Relaxed point defects in SnGe9 (P2/c)

Each is one defect in a periodic cell, named by the atoms that it adds and removes. Nearby atoms may have rearranged, and its site needn't be the most stable one. Unless it was free, the lattice is the bulk crystal's, which may come from another functional.

One interstitial Sn atom (Ge54Sn7, charge -1, atomic moments summing to 0.5 μB), loosely relaxed in r2SCAN+rVV10:
61
Lattice="0.0063 5.7476 -9.077 -9.0859 5.7476 -0.0096 9.0797 5.7476 9.0866" pbc="T T T"
Ge -6.342 9.312 -7.753
Ge -4.639 7.8 -6.889
Sn 0.089 6.393 -6.838
Ge -2.901 9.272 -6.033
Ge -7.076 10.661 -5.857
Ge -1.218 7.802 -5.015
Sn 1.567 8.4 -5.04
Ge -5.267 12.08 -4.886
Ge -0.479 10.197 -4.592
Ge -3.671 5.007 -4.062
Ge -8.085 9.26 -4.136
Ge -3.4 10.716 -4.1
Ge -6.255 7.911 -3.188
Ge -1.984 6.502 -3.127
Ge 2.989 7.803 -3.012
Ge -1.913 12.397 -3.04
Sn 0.05 5.103 -2.295
Ge -4.464 9.397 -2.312
Ge 4.565 9.447 -2.178
Sn -0.014 10.825 -2.138
Ge -7.128 6.579 -1.335
Ge -2.796 7.889 -1.292
Ge 1.921 12.306 -1.288
Ge -2.8 13.756 -1.258
Ge 1.936 6.556 -1.239
Ge -0.916 3.527 -0.468
Ge 3.72 5.056 -0.495
Ge -5.445 5.037 -0.431
Ge -0.986 9.258 -0.351
Ge 3.645 10.835 -0.399
Ge -0.953 15.04 -0.388
Ge 1.02 2.269 0.401
Ge 0.92 13.718 0.421
Ge -3.65 6.425 0.474
Ge 0.976 8.012 0.461
Ge -3.641 12.234 0.48
Ge 5.475 12.181 0.458
Ge 2.886 3.631 1.29
Ge -1.904 4.908 1.276
Ge 2.793 9.378 1.392
Ge -1.949 10.681 1.379
Ge 7.191 10.688 1.365
Sn -0.049 6.462 2.298
Ge -4.543 7.819 2.321
Ge 4.563 7.902 2.315
Sn -0.014 12.162 2.288
Ge 2.02 5.089 3.11
Ge -2.802 9.34 3.242
Ge 6.33 9.36 3.212
Ge 1.903 10.691 3.253
Ge 3.689 6.515 4.139
Ge 3.646 12.186 4.101
Ge -0.989 7.996 4.206
Ge 8.132 7.98 4.151
Ge 5.431 5.056 5.033
Ge 0.952 9.28 4.997
Ge 7.174 6.556 5.894
Ge 2.756 7.904 5.937
Ge 4.513 9.359 6.849
Sn 0.013 10.848 6.848
Ge 6.314 7.902 7.746

One interstitial Sn atom (Ge54Sn7, charge -3, atomic moments summing to 0.5 μB), loosely relaxed in r2SCAN+rVV10:
61
Lattice="0.0063 5.7476 -9.077 -9.0859 5.7476 -0.0096 9.0797 5.7476 9.0866" pbc="T T T"
Ge -6.266 9.37 -7.775
Sn 0.076 6.441 -6.875
Ge -4.499 7.895 -6.836
Ge -2.739 9.435 -5.985
Ge -7.135 10.679 -5.847
Ge -0.904 8.041 -5.068
Ge -5.466 12.275 -4.897
Ge 1.058 9.291 -4.205
Ge -3.58 10.895 -4.16
Ge -3.571 5.058 -4.144
Ge -8.104 9.238 -4.121
Ge -1.806 6.582 -3.346
Ge -1.907 12.465 -3.259
Ge -6.231 7.906 -3.223
Ge 2.724 7.89 -3.017
Sn 0.097 10.964 -2.481
Ge -4.454 9.43 -2.361
Sn 0.026 5.062 -2.259
Ge 4.523 9.414 -2.168
Ge -2.607 7.977 -1.517
Ge -7.04 6.533 -1.372
Ge 1.977 12.351 -1.333
Ge -2.804 13.658 -1.306
Ge 1.877 6.555 -1.163
Ge -5.336 4.971 -0.559
Ge -0.781 9.395 -0.62
Ge 3.729 5.06 -0.496
Ge -0.935 15.035 -0.462
Ge -0.983 3.502 -0.429
Ge 3.635 10.801 -0.369
Ge -3.412 6.418 0.214
Ge 0.977 2.232 0.29
Ge 0.979 13.745 0.424
Ge -3.598 12.214 0.465
Ge 5.464 12.211 0.452
Ge 0.897 7.968 0.574
Ge 2.854 3.536 1.198
Ge -1.798 10.739 1.163
Ge -1.698 5.018 1.316
Ge 7.215 10.697 1.306
Ge 2.797 9.327 1.403
Ge -5.393 6.947 1.539
Sn -2.479 8.407 2.078
Ge 4.585 7.829 2.322
Sn 0.032 12.173 2.281
Sn -0.046 6.613 2.687
Ge 2.076 4.921 3.115
Ge 6.364 9.338 3.166
Ge 1.938 10.677 3.253
Ge -4.718 8.923 3.435
Ge 3.858 6.306 4.141
Ge 3.693 12.204 4.064
Ge 8.131 7.948 4.177
Ge -1.509 8.761 4.477
Ge 0.935 9.169 4.905
Ge 5.702 4.857 5.095
Ge 2.846 7.826 5.799
Ge 7.218 6.569 5.971
Ge 4.545 9.329 6.688
Sn 0.116 10.83 6.765
Ge 6.294 7.936 7.737

One interstitial Ge atom (Ge55Sn6, charge -2), loosely relaxed in r2SCAN+rVV10:
61
Lattice="0.0063 5.7476 -9.077 -9.0859 5.7476 -0.0096 9.0797 5.7476 9.0866" pbc="T T T"
Ge -6.423 9.33 -7.787
Ge -4.729 7.796 -6.95
Sn 0.284 6.738 -6.572
Ge -3.008 9.243 -6.095
Ge -7.074 10.679 -5.859
Ge 1.63 8.718 -4.988
Ge -1.45 7.815 -4.924
Ge -5.287 12.094 -4.894
Ge -0.389 9.889 -4.361
Ge -8.089 9.268 -4.156
Ge -3.387 10.741 -4.174
Ge -3.729 4.946 -4.077
Ge -6.257 7.912 -3.217
Ge 2.902 7.879 -3.151
Ge -2.081 6.42 -3.094
Ge -1.932 12.409 -3.02
Ge -4.427 9.401 -2.386
Sn 0.036 5.11 -2.322
Ge 4.509 9.449 -2.208
Sn -0.132 10.802 -2.01
Ge -7.108 6.587 -1.336
Ge 1.9 6.635 -1.303
Ge -2.814 7.874 -1.276
Ge 1.886 12.266 -1.317
Ge -2.828 13.806 -1.264
Ge -5.343 10.872 -0.652
Ge -0.915 3.519 -0.493
Ge -5.438 5.023 -0.441
Ge 3.628 10.818 -0.396
Ge -0.999 15.13 -0.361
Ge -0.978 9.147 -0.237
Ge 1.054 2.311 0.384
Ge 0.861 13.727 0.362
Ge -3.642 6.398 0.496
Ge -3.636 12.244 0.452
Ge 5.497 12.16 0.46
Ge 0.925 7.803 0.643
Ge 2.978 3.668 1.13
Ge -1.9 4.855 1.28
Ge 2.748 9.333 1.368
Ge -1.983 10.654 1.396
Ge 7.392 10.903 1.444
Ge -4.566 7.82 2.3
Ge 4.63 7.983 2.26
Sn -0.032 12.157 2.257
Sn -0.031 6.11 2.625
Ge 2.326 5.024 3.036
Ge 6.388 9.45 3.146
Ge 1.885 10.674 3.222
Ge -2.819 9.313 3.265
Ge 3.821 6.58 4.085
Ge 8.128 7.997 4.116
Ge 3.622 12.173 4.072
Ge -0.985 7.965 4.213
Ge 0.945 9.27 4.979
Ge 5.469 5.06 5.051
Ge 7.217 6.563 5.878
Ge 2.733 7.85 5.899
Ge 4.473 9.305 6.835
Sn 0.046 10.851 6.841
Ge 6.309 7.884 7.727

One interstitial Ge atom (Ge55Sn6, charge -4), loosely relaxed in r2SCAN+rVV10:
61
Lattice="0.0063 5.7476 -9.077 -9.0859 5.7476 -0.0096 9.0797 5.7476 9.0866" pbc="T T T"
Ge -6.353 9.375 -7.703
Sn 0.001 6.448 -6.948
Ge -4.583 7.859 -6.828
Ge -2.806 9.367 -5.955
Ge -7.353 10.579 -5.798
Ge -0.988 7.946 -5.044
Ge -5.658 12.172 -4.982
Ge 0.907 9.259 -4.152
Ge -3.728 10.852 -4.162
Ge -3.68 5.029 -4.098
Ge -8.235 9.134 -4.093
Ge -1.913 6.539 -3.286
Ge -1.958 12.379 -3.294
Ge -6.347 7.838 -3.176
Ge 2.656 7.858 -3.119
Ge -4.597 9.4 -2.314
Ge 4.447 9.364 -2.284
Sn -0.075 10.846 -2.323
Sn -0.088 4.981 -2.24
Ge -2.8 7.912 -1.467
Ge 1.858 12.319 -1.36
Ge -2.813 13.685 -1.409
Ge 1.836 6.482 -1.282
Ge -7.217 6.57 -1.275
Ge -0.956 3.233 -0.486
Ge -0.998 9.276 -0.461
Ge 3.558 10.775 -0.456
Ge -1.005 15.049 -0.457
Ge 3.597 4.978 -0.391
Ge -5.457 5.095 -0.418
Ge -3.511 6.408 0.303
Ge -3.688 12.239 0.337
Ge 0.864 7.919 0.434
Ge 5.365 12.173 0.431
Ge 0.941 13.765 0.393
Ge 1.161 2.418 0.479
Ge -1.866 4.778 1.151
Ge -1.925 10.773 1.235
Ge 2.702 9.306 1.337
Ge 7.113 10.684 1.333
Ge -5.751 7.283 1.773
Ge 3.719 3.941 1.863
Ge 4.482 7.81 2.247
Sn -0.001 12.185 2.237
Sn -0.147 6.42 2.327
Ge -3.198 7.145 2.627
Ge -3.011 9.523 3.01
Ge 1.874 4.9 3.15
Ge 6.232 9.319 3.175
Ge 1.885 10.668 3.216
Ge 3.523 6.45 4.103
Ge 8.01 7.896 4.137
Ge -0.991 8.165 4.102
Ge 3.609 12.189 4.078
Ge 5.336 5.05 4.986
Ge 0.997 9.242 4.989
Ge 7.065 6.485 5.886
Ge 2.804 7.924 5.9
Ge 4.48 9.394 6.838
Sn 0.001 10.855 6.781
Ge 6.2 7.859 7.692

One interstitial Ge atom (Ge55Sn6, charge -1, atomic moments summing to 0.5 μB), loosely relaxed in r2SCAN+rVV10:
61
Lattice="0.0063 5.7476 -9.077 -9.0859 5.7476 -0.0096 9.0797 5.7476 9.0866" pbc="T T T"
Ge -6.348 9.324 -7.743
Ge -4.626 7.829 -6.862
Sn 0.108 6.434 -6.789
Ge -2.863 9.286 -5.991
Ge -7.084 10.666 -5.844
Ge 1.564 8.438 -5.077
Ge -1.169 7.833 -4.97
Ge -5.32 12.132 -4.91
Ge -0.313 10.139 -4.544
Ge -3.677 5.006 -4.065
Ge -8.093 9.258 -4.129
Ge -3.472 10.757 -4.119
Ge -6.266 7.903 -3.186
Ge -1.979 6.493 -3.132
Ge 2.878 7.897 -3.124
Ge -1.918 12.37 -3.067
Sn 0.042 5.094 -2.284
Ge -4.472 9.398 -2.325
Ge 4.53 9.443 -2.199
Sn -0.035 10.834 -2.088
Ge -7.13 6.569 -1.323
Ge 1.93 6.597 -1.302
Ge -2.792 7.89 -1.304
Ge 1.918 12.311 -1.277
Ge -2.83 13.736 -1.29
Ge -0.924 3.521 -0.456
Ge 3.704 5.08 -0.532
Ge -5.439 5.033 -0.427
Ge 3.648 10.835 -0.393
Ge -0.989 15.044 -0.389
Ge -0.981 9.23 -0.321
Ge 1.016 2.266 0.406
Ge 0.909 13.733 0.422
Ge -3.639 6.424 0.469
Ge 0.98 7.969 0.48
Ge -3.648 12.224 0.469
Ge 5.475 12.191 0.476
Ge 2.887 3.633 1.252
Ge -1.897 4.907 1.289
Ge 2.786 9.368 1.386
Ge -1.954 10.678 1.384
Ge 7.211 10.715 1.384
Sn -0.007 6.392 2.341
Ge -4.546 7.829 2.293
Ge 4.563 7.898 2.304
Sn -0.016 12.163 2.284
Ge 2.082 4.994 3.143
Ge -2.805 9.333 3.245
Ge 6.329 9.363 3.209
Ge 1.899 10.685 3.246
Ge 3.708 6.503 4.137
Ge 3.639 12.185 4.099
Ge -0.982 7.98 4.188
Ge 8.129 7.978 4.151
Ge 5.448 5.054 5.043
Ge 0.948 9.275 4.994
Ge 7.186 6.555 5.901
Ge 2.752 7.892 5.931
Ge 4.509 9.351 6.847
Sn 0.017 10.838 6.853
Ge 6.311 7.897 7.748

One interstitial Ge atom (Ge55Sn6, charge -3, atomic moments summing to 0.5 μB), loosely relaxed in r2SCAN+rVV10:
61
Lattice="0.0063 5.7476 -9.077 -9.0859 5.7476 -0.0096 9.0797 5.7476 9.0866" pbc="T T T"
Ge -6.345 9.351 -7.743
Sn -0.041 6.428 -6.92
Ge -4.574 7.856 -6.831
Ge -2.811 9.347 -5.899
Ge -7.296 10.622 -5.854
Ge -1.006 7.922 -5.001
Ge -5.522 12.157 -5.021
Ge -3.67 5.027 -4.105
Ge -8.199 9.18 -4.116
Ge 0.906 9.24 -4.148
Ge -3.706 10.761 -4.057
Ge -1.931 12.353 -3.311
Ge -1.931 6.527 -3.225
Ge -6.359 7.832 -3.17
Ge 2.718 7.872 -3.196
Ge -4.598 9.338 -2.252
Ge 4.489 9.379 -2.299
Sn -0.069 10.82 -2.311
Sn -0.066 4.99 -2.241
Ge -2.822 7.867 -1.362
Ge 1.862 12.298 -1.358
Ge -2.777 13.688 -1.435
Ge 1.871 6.503 -1.344
Ge -7.256 6.555 -1.282
Ge -5.504 5.001 -0.53
Ge 3.586 10.78 -0.468
Ge -0.984 15.042 -0.468
Ge -1.02 3.38 -0.414
Ge 3.632 5.034 -0.422
Ge -0.99 9.249 -0.444
Ge -3.642 12.254 0.324
Ge -3.718 6.393 0.385
Ge 0.926 7.93 0.403
Ge 5.385 12.177 0.427
Ge 0.932 13.732 0.396
Ge 1.057 2.4 0.482
Ge -1.926 10.746 1.245
Ge -1.944 4.893 1.263
Ge 2.739 9.321 1.329
Ge 7.111 10.661 1.319
Ge -5.808 7.328 1.6
Ge 3.686 3.97 1.809
Ge 4.499 7.81 2.24
Sn -0.008 12.162 2.248
Sn -0.056 6.422 2.302
Ge -3.289 7.143 2.864
Ge -3.11 9.57 3.023
Ge 1.887 4.88 3.165
Ge 6.241 9.317 3.17
Ge 1.902 10.671 3.205
Ge -1.011 8.16 4.044
Ge 3.521 6.458 4.098
Ge 8.04 7.924 4.124
Ge 3.619 12.189 4.083
Ge 5.349 5.114 5.004
Ge 0.98 9.241 4.954
Ge 7.102 6.53 5.893
Ge 2.763 7.907 5.883
Ge 4.487 9.339 6.775
Sn -0.007 10.835 6.753
Ge 6.231 7.886 7.71

One interstitial Ge atom (Ge109Sn12, charge +2), loosely relaxed in r2SCAN+rVV10:
121
Lattice="-9.0922 5.7476 9.0674 -9.0797 -5.7476 -9.0866 -0.0063 -11.4951 9.077" pbc="T T T"
Sn -9.072 -5.083 -6.817
Ge -10.019 -3.521 -4.958
Ge -8.11 -7.978 -4.129
Ge -10.988 -4.936 -3.224
Ge -6.282 -3.606 -3.186
Sn -9.07 -6.416 -2.279
Ge -13.621 -2.118 -2.279
Ge -4.524 -2.124 -2.278
Sn -9.072 -12.139 -2.249
Ge -11.85 -9.344 -1.365
Ge -11.862 -3.603 -1.368
Ge -7.15 -10.666 -1.319
Ge -7.154 -4.94 -1.333
Ge -5.43 -6.446 -0.461
Ge -14.532 -0.713 -0.461
Ge -5.421 -0.713 -0.456
Ge -10.039 -13.73 -0.429
Ge -10.037 -7.977 -0.432
Ge -10.043 -2.242 -0.439
Ge -8.114 -15.009 0.42
Ge -12.701 -10.776 0.448
Ge -8.113 -9.252 0.424
Ge -12.724 -5.047 0.432
Ge -3.642 -5.047 0.425
Ge -8.111 -3.514 0.405
Ge -6.297 -13.643 1.345
Ge -10.996 -12.312 1.314
Ge -6.292 -7.89 1.334
Ge -11 -6.554 1.304
Ge -15.384 -2.151 1.343
Ge -6.295 -2.153 1.336
Ge -11.01 -0.824 1.3
Ge -1.9 -0.825 1.322
Sn -9.081 -5.08 2.246
Ge -4.529 -3.63 2.247
Sn -9.079 -10.831 2.255
Ge -13.614 -9.373 2.262
Ge -4.543 -9.381 2.263
Ge -13.628 -3.639 2.253
Sn -9.105 0.643 2.278
Ge -11.831 -13.641 3.188
Ge -7.165 -12.31 3.204
Ge -11.856 -7.886 3.166
Ge -2.826 -7.852 3.17
Ge -16.254 -6.545 3.196
Ge -7.155 -6.548 3.188
Ge -11.875 -2.152 3.164
Ge -2.776 -2.154 3.178
Ge -16.243 -0.806 3.198
Ge -7.152 -0.804 3.19
Ge -14.507 -10.779 4.082
Ge -5.434 -10.808 4.067
Ge -10.055 -9.267 4.097
Ge -14.529 -5.044 4.073
Ge -5.435 -5.04 4.06
Ge -10.048 -3.509 4.086
Ge -0.958 -3.508 4.122
Ge -14.52 0.696 4.078
Ge -5.44 0.674 4.124
Ge -10.045 2.225 4.117
Ge -8.094 -8.016 4.9
Ge -8.145 -2.202 4.928
Ge -8.1 -13.738 4.95
Ge -12.735 -12.209 4.973
Ge -3.648 -12.197 4.98
Ge -17.186 -7.939 4.968
Ge -12.739 -6.446 4.959
Ge -3.649 -6.413 4.986
Ge -12.724 -0.701 4.963
Ge -3.62 -0.701 4.983
Ge -11.005 -10.703 5.829
Ge -11.045 -4.903 5.831
Ge -6.263 -3.512 5.796
Ge -1.944 -10.702 5.906
Ge -15.402 -9.35 5.883
Ge -6.285 -9.36 5.865
Ge -1.909 -4.931 5.863
Ge -15.391 -3.598 5.875
Ge -11.006 0.799 5.85
Ge -6.298 2.144 5.901
Sn -9.108 -6.413 6.68
Sn -9.092 -12.179 6.787
Ge -4.528 -7.878 6.771
Ge -13.657 -7.841 6.777
Ge -13.638 -2.105 6.778
Ge -4.512 -2.095 6.81
Sn -9.08 -0.659 6.801
Ge -16.252 -10.685 7.745
Ge -7.143 -10.722 7.697
Ge -11.971 -9.411 7.667
Ge -7.124 -4.865 7.653
Ge -11.886 -3.584 7.707
Ge -11.859 2.145 7.704
Ge -2.786 -9.345 7.753
Ge -7.167 0.809 7.759
Ge -10.122 -8.055 8.576
Ge -14.531 -6.445 8.62
Ge -5.381 -6.45 8.601
Ge -10.074 -2.223 8.637
Ge -5.436 -0.693 8.622
Ge -10.044 3.501 8.642
Ge -12.755 -10.816 9.527
Ge -3.635 -10.822 9.523
Ge -8.108 -9.351 9.473
Ge -8.178 -6.478 9.504
Ge -12.742 -5.032 9.497
Ge -8.13 -3.474 9.503
Ge -8.117 2.235 9.497
Ge -11.029 -6.553 10.398
Ge -6.283 -2.135 10.433
Ge -11.008 -0.792 10.388
Ge -6.199 -7.982 10.469
Ge -13.638 -9.381 11.334
Sn -9.091 0.677 11.339
Ge -4.447 -9.463 11.41
Sn -9.176 -4.942 11.525
Ge -11.869 -7.914 12.261
Ge -7.162 -6.554 12.323
Ge -10.14 -3.375 13.345
Ge -8.133 -7.998 14.047
Sn -9.088 -6.413 15.886
